Relaxed structures: F-43m GaP(100) on R-3 La4Ti3O12(10-14)

4 cells of GaP(100) on 1 of La4Ti3O12(10-14), with [010] along [1-210]; the film is strained by +2.1% and −0.6% in the plane and −0.6% along its normal. The learned potential PET-MAD placed the film on the substrate, for up to three pairs of terminations. DFT then relaxed up to 6 Å on each side of the interface, with the rest of the substrate held and the rest of the film rigid, and the same atoms of each slab alone.

The interface (28 Ga, 20 La, 60 O, 28 P and 15 Ti atoms), relaxed in r2SCAN+rVV10:
151
Lattice="5.5496 0 0 0 10.8004 0 0 0 51.84" pbc="T T F"
O 5.124 5.248 6.785
La 5.199 3.057 7.28
O 4.414 0.734 7.813
O 5.278 8.518 7.932
Ti 5.392 6.598 7.972
O 1.58 10.659 8.107
La 2.609 8.466 8.637
O 1.194 3.181 8.812
O 1.391 6.423 8.842
Ti 5.471 10.429 8.811
O 4.096 3.354 9.228
O 4.173 6.457 9.278
La 2.748 1.23 9.664
O 3.855 9.797 10.046
O 0.038 1.12 10.113
Ti 0.077 3.112 10.388
O 1.105 9.56 10.494
La 2.774 5.04 10.621
O 0.352 4.849 11.019
O 2.547 7.534 11.005
La 0.008 7.34 11.207
O 1.744 2.701 11.395
Ti 2.744 9.196 11.735
O 4.412 2.777 11.898
O 2.99 0.451 12.195
La 5.545 0.202 12.332
O 4.01 6.045 12.704
O 4.377 8.87 12.657
Ti 2.775 2.246 12.936
O 1.173 6.421 13.215
O 1.539 9.247 13.167
La 0 4.16 13.515
O 2.454 4.064 13.583
O 1.229 1.687 13.997
Ti 2.775 6.063 14.103
O 4.001 2.016 14.444
La 0 7.913 14.729
O 5.183 10.452 14.803
O 3.141 7.691 14.937
La 2.775 10.23 15.011
O 4.324 5.327 15.297
Ti 0 1.28 15.637
O 1.546 5.656 15.743
La 2.775 3.184 16.225
O 0.32 3.279 16.157
O 1.602 0.922 16.525
O 1.236 8.897 16.573
Ti 0 5.097 16.804
O 4.314 1.298 17.036
O 3.948 9.273 17.084
La 2.775 7.011 17.384
O 5.229 6.916 17.452
O 4.004 4.538 17.866
Ti 0 8.914 17.971
O 1.226 4.868 18.312
La 2.775 10.764 18.598
O 2.409 2.503 18.672
O 0.366 10.543 18.806
La 0 2.282 18.88
O 1.549 8.179 19.165
Ti 2.775 4.132 19.506
O 4.321 8.508 19.612
O 3.095 6.13 20.026
La 0 6.035 20.094
O 4.01 0.948 20.442
O 4.377 3.773 20.394
Ti 2.775 7.949 20.673
O 1.556 4.182 20.931
O 1.183 1.33 20.993
La 5.516 9.91 21.261
O 2.472 9.775 21.386
O 1.264 7.33 21.765
Ti 2.774 1.016 21.875
O 4.03 7.739 22.078
La 0 2.862 22.421
O 5.136 5.303 22.623
O 3.088 2.647 22.716
O 4.412 0.462 23.135
La 2.735 5.159 23.221
Ti 5.473 7.025 23.216
O 1.679 0.503 23.561
O 0.208 9.042 23.634
La 2.673 8.929 23.858
O 1.341 6.851 24.416
O 1.258 3.656 24.495
O 4.088 6.973 24.539
Ti 5.5 10.676 24.662
La 2.871 1.698 25.116
O 3.973 3.874 25.053
O 5.457 1.659 25.532
O 4.053 10.001 25.511
Ti 5.543 3.632 25.803
O 1.278 9.852 25.931
La 5.413 7.608 26.247
O 0.403 5.352 26.581
Ga 1.54 10.216 27.738
Ga 1.483 4.979 28.057
P 3.068 0.946 28.439
P 3.139 6.416 28.522
P 0.12 3.259 28.566
P 0.123 8.841 28.864
Ga 4.363 4.858 29.902
Ga 1.607 2.062 29.952
Ga 4.299 10.355 29.997
Ga 1.67 7.561 30.078
P 2.971 3.502 31.283
P 0.215 6.17 31.328
P 0.194 0.822 31.364
P 3 8.953 31.39
Ga 4.359 2.185 32.684
Ga 1.602 4.839 32.683
Ga 4.389 7.553 32.687
Ga 1.57 10.266 32.71
P 2.98 0.811 34.043
P 0.205 3.511 34.043
P 2.98 6.211 34.043
P 0.205 8.911 34.043
Ga 1.593 2.161 35.393
Ga 4.368 4.861 35.393
Ga 1.593 7.561 35.393
Ga 4.368 10.261 35.393
P 0.205 0.811 36.743
P 2.98 3.511 36.743
P 0.205 6.211 36.743
P 2.98 8.911 36.743
Ga 4.368 2.161 38.093
Ga 1.593 4.861 38.093
Ga 4.368 7.561 38.093
Ga 1.593 10.261 38.093
P 2.98 0.811 39.443
P 0.205 3.511 39.443
P 2.98 6.211 39.443
P 0.205 8.911 39.443
Ga 1.596 2.162 40.789
Ga 4.37 4.863 40.792
Ga 1.596 7.562 40.789
Ga 4.37 10.263 40.792
P 0.206 0.818 42.131
P 2.981 3.509 42.131
P 0.206 6.218 42.131
P 2.981 8.909 42.131
Ga 4.369 2.164 43.518
Ga 1.593 4.863 43.499
Ga 4.369 7.564 43.518
Ga 1.593 10.263 43.499
P 3.14 0.642 44.944
P 0.038 3.695 44.947
P 3.14 6.042 44.944
P 0.038 9.095 44.947
Ga 1.586 2.167 45.071
Ga 1.586 7.567 45.071

The strained slab of F-43m GaP(100) alone (28 Ga and 28 P atoms), relaxed in r2SCAN+rVV10:
56
Lattice="5.5496 0 0 0 10.8004 0 0 0 30.24" pbc="T T F"
Ga 1.541 4.871 6.723
Ga 1.542 10.271 6.723
P 3.095 0.996 6.91
P 5.538 3.346 6.911
P 3.094 6.397 6.91
P 5.539 8.746 6.91
Ga 4.315 4.872 8.346
Ga 4.317 10.271 8.347
Ga 1.542 2.171 8.36
Ga 1.541 7.571 8.361
P 0.151 0.821 9.724
P 2.932 3.521 9.724
P 0.15 6.22 9.724
P 2.932 8.922 9.724
Ga 4.316 2.171 11.073
Ga 1.541 4.87 11.071
Ga 4.316 7.571 11.073
Ga 1.541 10.271 11.071
P 2.928 0.82 12.423
P 0.154 3.52 12.423
P 2.928 6.22 12.423
P 0.154 8.92 12.423
Ga 1.541 2.17 13.773
Ga 4.316 4.87 13.773
Ga 1.541 7.57 13.773
Ga 4.316 10.27 13.773
P 0.154 0.82 15.123
P 2.928 3.52 15.123
P 0.154 6.22 15.123
P 2.928 8.92 15.123
Ga 4.316 2.17 16.472
Ga 1.541 4.87 16.472
Ga 4.316 7.57 16.472
Ga 1.541 10.27 16.472
P 2.928 0.82 17.822
P 0.154 3.52 17.822
P 2.928 6.22 17.822
P 0.154 8.92 17.822
Ga 1.544 2.171 19.169
Ga 4.318 4.872 19.172
Ga 1.544 7.571 19.169
Ga 4.318 10.272 19.172
P 0.154 0.827 20.511
P 2.929 3.518 20.511
P 0.154 6.227 20.511
P 2.929 8.918 20.511
Ga 4.317 2.174 21.898
Ga 1.541 4.872 21.879
Ga 4.317 7.574 21.898
Ga 1.541 10.273 21.879
P 3.088 0.652 23.324
P 5.535 3.705 23.326
P 3.088 6.052 23.324
P 5.535 9.105 23.326
Ga 1.534 2.176 23.45
Ga 1.534 7.576 23.45

The interface (28 Ga, 20 La, 60 O, 28 P and 15 Ti atoms), relaxed in r2SCAN+rVV10:
151
Lattice="5.5496 0 0 0 10.8004 0 0 0 51.84" pbc="T T F"
O 0.248 5.388 6.736
O 3.5 6.895 7.016
La 2.282 4.884 7.406
Ti 5.168 6.651 7.889
O 5.436 8.558 8.287
O 1.618 10.687 8.304
La 2.636 8.349 8.622
O 1.369 6.355 8.9
O 1.364 3.321 8.964
Ti 0.116 10.243 9.23
O 3.977 3.527 9.31
O 4.219 6.295 9.431
La 2.8 1.381 9.799
O 5.262 1.198 9.875
O 3.785 9.83 10.104
Ti 0.017 3.215 10.165
O 1.006 9.719 10.707
La 2.8 4.988 10.945
O 2.484 7.593 11.05
O 0.377 4.798 11.157
La 0.034 7.266 11.205
O 1.51 2.439 11.526
Ti 2.813 9.216 11.841
O 4.235 2.857 11.908
O 3.073 0.432 12.35
La 5.547 0.335 12.458
O 4.377 8.87 12.723
O 4.01 6.045 12.77
Ti 2.775 2.246 13.002
O 1.539 9.247 13.233
O 1.173 6.421 13.281
O 2.454 4.064 13.649
La 0 4.16 13.582
O 1.229 1.687 14.063
Ti 2.775 6.063 14.169
O 4.001 2.016 14.51
La 0 7.913 14.795
O 5.183 10.452 14.869
O 3.141 7.691 15.004
La 2.775 10.23 15.077
O 4.324 5.327 15.363
Ti 0 1.28 15.704
O 1.546 5.656 15.809
O 0.32 3.279 16.223
La 2.775 3.184 16.291
O 1.602 0.922 16.591
O 1.236 8.897 16.639
Ti 0 5.097 16.871
O 4.314 1.298 17.102
O 3.948 9.273 17.15
O 5.229 6.916 17.518
La 2.775 7.011 17.45
O 4.004 4.538 17.932
Ti 0 8.914 18.038
O 1.226 4.868 18.378
O 2.409 2.503 18.738
La 2.775 10.764 18.664
La 0 2.282 18.946
O 0.366 10.543 18.872
O 1.549 8.179 19.232
Ti 2.775 4.132 19.572
O 4.321 8.508 19.678
O 3.095 6.13 20.092
La 0 6.035 20.16
O 4.01 0.948 20.508
O 4.377 3.773 20.46
Ti 2.775 7.949 20.739
O 1.548 4.162 20.97
O 1.172 1.33 21.087
La 0.016 9.826 21.276
O 2.474 9.761 21.401
O 1.308 7.32 21.825
Ti 2.77 0.989 21.927
O 4.042 7.729 22.193
La 5.545 2.872 22.571
O 5.178 5.37 22.648
O 3.113 2.606 22.764
La 2.786 5.219 22.778
O 4.494 0.355 22.97
Ti 0.005 7.019 23.557
O 1.77 0.412 23.692
O 0.319 9.009 23.814
La 2.777 8.883 23.936
O 1.319 3.958 24.421
O 1.607 6.698 24.439
Ti 5.419 10.779 24.483
O 4.194 6.986 24.734
O 3.998 3.946 25.016
O 5.448 1.774 25.144
La 2.872 1.825 25.272
O 3.963 10.338 25.428
Ti 0.184 3.74 25.791
La 3.039 5.62 26.267
O 5.505 5.385 26.66
O 1.547 2.983 26.897
Ga 0.658 1.789 28.091
Ga 0.265 6.541 28.143
P 1.893 10.759 28.441
P 4.371 8.224 28.492
P 4.37 2.99 28.584
P 1.987 5.4 28.99
Ga 3.152 1.419 29.927
Ga 0.367 9.547 29.86
Ga 0.323 4.125 30.13
Ga 3.224 6.96 30.178
P 4.556 0.097 31.301
P 1.778 2.752 31.381
P 1.739 8.293 31.384
P 4.564 5.529 31.481
Ga 0.368 1.432 32.722
Ga 3.141 4.147 32.745
Ga 3.169 9.595 32.719
Ga 0.424 6.892 32.758
P 1.777 0.117 34.089
P 4.551 2.817 34.089
P 1.777 5.517 34.089
P 4.551 8.217 34.089
Ga 3.164 1.467 35.438
Ga 0.389 4.167 35.438
Ga 3.164 6.867 35.438
Ga 0.389 9.567 35.438
P 4.551 0.117 36.788
P 1.777 2.817 36.788
P 4.551 5.517 36.788
P 1.777 8.217 36.788
Ga 0.389 1.467 38.138
Ga 3.164 4.167 38.138
Ga 0.389 6.867 38.138
Ga 3.164 9.567 38.138
P 1.777 0.117 39.488
P 4.551 2.817 39.488
P 1.777 5.517 39.488
P 4.551 8.217 39.488
Ga 3.167 1.465 40.837
Ga 0.392 4.166 40.834
Ga 3.167 6.865 40.837
Ga 0.392 9.566 40.834
P 4.552 0.11 42.177
P 1.778 2.819 42.176
P 4.552 5.51 42.177
P 1.778 8.219 42.176
Ga 0.389 1.465 43.545
Ga 0.389 6.865 43.545
Ga 3.165 4.164 43.564
Ga 3.165 9.564 43.564
P 1.936 0.285 44.99
P 4.384 2.633 44.992
P 1.936 5.686 44.99
P 4.384 8.033 44.992
Ga 0.382 4.161 45.116
Ga 0.382 9.561 45.116

The interface (28 Ga, 20 La, 60 O, 28 P and 15 Ti atoms), relaxed in r2SCAN+rVV10:
151
Lattice="5.5496 0 0 0 10.8004 0 0 0 53.76" pbc="T T F"
O 0.248 5.388 6.879
O 3.5 6.895 7.158
La 2.282 4.884 7.549
Ti 5.168 6.651 8.032
O 5.436 8.558 8.43
O 1.618 10.687 8.447
La 2.636 8.349 8.765
O 1.369 6.355 9.043
O 1.364 3.321 9.107
Ti 0.116 10.243 9.373
O 3.977 3.527 9.453
O 4.219 6.295 9.574
La 2.8 1.381 9.941
O 5.262 1.198 10.017
O 3.785 9.83 10.246
Ti 0.017 3.215 10.308
O 1.006 9.719 10.85
La 2.8 4.988 11.088
O 2.484 7.593 11.193
O 0.377 4.798 11.3
La 0.034 7.266 11.347
O 1.51 2.439 11.669
Ti 2.813 9.216 11.984
O 4.235 2.857 12.051
O 3.073 0.432 12.492
La 5.547 0.335 12.601
O 4.01 6.045 12.913
O 4.377 8.87 12.865
Ti 2.775 2.246 13.144
O 1.173 6.421 13.423
O 1.539 9.247 13.376
La 0 4.16 13.724
O 2.454 4.064 13.792
O 1.229 1.687 14.206
Ti 2.775 6.063 14.311
O 4.001 2.016 14.652
La 0 7.913 14.938
O 5.183 10.452 15.011
O 3.141 7.691 15.146
La 2.775 10.23 15.22
O 4.324 5.327 15.505
Ti 0 1.28 15.846
O 1.546 5.656 15.952
La 2.775 3.184 16.434
O 0.32 3.279 16.366
O 1.602 0.922 16.734
O 1.236 8.897 16.782
Ti 0 5.097 17.013
O 4.314 1.298 17.245
O 3.948 9.273 17.292
La 2.775 7.011 17.593
O 5.229 6.916 17.661
O 4.004 4.538 18.075
Ti 0 8.914 18.18
O 1.226 4.868 18.521
La 2.775 10.764 18.806
O 2.409 2.503 18.88
O 0.366 10.543 19.015
La 0 2.282 19.088
O 1.549 8.179 19.374
Ti 2.775 4.132 19.715
O 4.321 8.508 19.821
O 3.095 6.13 20.234
La 0 6.035 20.302
O 4.377 3.773 20.603
O 4.01 0.948 20.65
Ti 2.775 7.949 20.882
O 1.545 4.173 21.112
O 1.164 1.363 21.218
La 0.008 9.868 21.423
O 2.487 9.764 21.505
O 1.319 7.314 21.992
Ti 2.745 1 22.062
O 4.044 7.729 22.334
La 0.002 2.918 22.781
O 5.185 5.336 22.756
O 3.031 2.653 22.93
La 2.765 5.225 22.921
O 4.558 0.511 23.108
O 1.799 0.313 23.705
Ti 5.492 6.99 23.677
O 0.223 8.996 23.999
La 2.737 8.838 24.097
O 1.52 6.711 24.613
Ti 5.392 10.787 24.622
O 1.3 4.004 24.803
O 4.096 6.751 24.762
O 4.09 3.899 25.237
O 0.247 1.687 25.347
La 2.714 1.893 25.316
O 3.871 10.418 25.485
Ti 0.096 3.655 26.228
La 2.76 5.57 26.365
O 1.849 3.464 27.291
O 5.381 5.202 27.252
P 4.038 8.026 27.613
P 4.349 1.905 27.775
Ga 4.993 6.241 28.791
Ga 2.655 2.98 28.906
Ga 2.759 8.522 29.327
Ga 5.135 0.744 29.441
P 3.82 4.694 30.234
P 1.051 7.31 30.33
P 1.227 1.954 30.497
P 3.849 10.084 30.658
Ga 5.264 3.413 31.669
Ga 2.498 5.988 31.708
Ga 5.314 8.654 31.82
Ga 2.511 0.675 31.964
P 1.112 4.682 33.105
P 3.869 7.337 33.128
P 3.955 2.05 33.154
P 1.105 10.052 33.172
Ga 5.283 0.628 34.492
Ga 2.508 3.328 34.492
Ga 5.283 6.028 34.492
Ga 2.508 8.728 34.492
P 1.121 1.978 35.842
P 3.896 4.678 35.842
P 1.121 7.378 35.842
P 3.896 10.078 35.842
Ga 2.508 0.628 37.192
Ga 5.283 3.328 37.192
Ga 2.508 6.028 37.192
Ga 5.283 8.728 37.192
P 3.896 1.978 38.542
P 1.121 4.678 38.542
P 3.896 7.378 38.542
P 1.121 10.078 38.542
Ga 5.283 0.628 39.892
Ga 2.508 3.328 39.892
Ga 5.283 6.028 39.892
Ga 2.508 8.728 39.892
P 1.119 1.979 41.22
P 3.893 4.681 41.248
P 1.119 7.379 41.22
P 3.893 10.081 41.248
Ga 2.485 0.647 42.585
Ga 5.304 3.316 42.578
Ga 2.485 6.047 42.585
Ga 5.304 8.716 42.578
P 3.897 1.982 43.938
P 3.897 7.382 43.938
P 1.121 4.676 43.966
P 1.121 10.076 43.966
Ga 4.947 0.296 45.218
Ga 2.851 3.661 45.222
Ga 4.947 5.697 45.218
Ga 2.851 9.061 45.222
P 3.857 4.726 46.909
P 3.857 10.127 46.909

The strained slab of F-43m GaP(100) alone (28 Ga and 28 P atoms), relaxed in r2SCAN+rVV10:
56
Lattice="5.5496 0 0 0 10.8004 0 0 0 33.6" pbc="T T F"
P 3.888 1.976 7.074
P 3.888 7.378 7.074
Ga 4.937 0.984 8.757
Ga 2.871 2.999 8.758
Ga 4.937 6.385 8.757
Ga 2.871 8.4 8.758
P 1.127 1.993 10.013
P 3.905 4.691 10.047
P 1.127 7.393 10.013
P 3.905 10.091 10.047
Ga 2.497 0.63 11.399
Ga 5.305 3.348 11.402
Ga 2.497 6.03 11.399
Ga 5.305 8.748 11.402
P 3.9 1.989 12.745
P 3.9 7.389 12.745
P 1.126 4.69 12.759
P 1.127 10.09 12.759
Ga 5.287 0.638 14.101
Ga 2.512 3.338 14.101
Ga 5.287 6.038 14.101
Ga 2.512 8.738 14.101
P 1.125 1.988 15.451
P 3.899 4.688 15.451
P 1.125 7.388 15.451
P 3.899 10.088 15.451
Ga 2.512 0.638 16.8
Ga 5.287 3.338 16.8
Ga 2.512 6.038 16.8
Ga 5.287 8.738 16.8
P 3.899 1.988 18.15
P 1.125 4.688 18.15
P 3.899 7.388 18.15
P 1.125 10.088 18.15
Ga 5.287 0.638 19.5
Ga 2.512 3.338 19.5
Ga 5.287 6.038 19.5
Ga 2.512 8.738 19.5
P 1.123 1.989 20.828
P 1.123 7.389 20.828
P 3.897 4.691 20.857
P 3.897 10.091 20.857
Ga 2.489 0.657 22.194
Ga 5.308 3.325 22.187
Ga 2.489 6.057 22.194
Ga 5.308 8.726 22.187
P 3.901 1.991 23.547
P 3.901 7.392 23.547
P 1.124 4.685 23.574
P 1.124 10.086 23.574
Ga 4.951 0.306 24.826
Ga 2.855 3.671 24.831
Ga 4.951 5.706 24.826
Ga 2.855 9.071 24.831
P 3.861 4.736 26.517
P 3.861 10.136 26.517
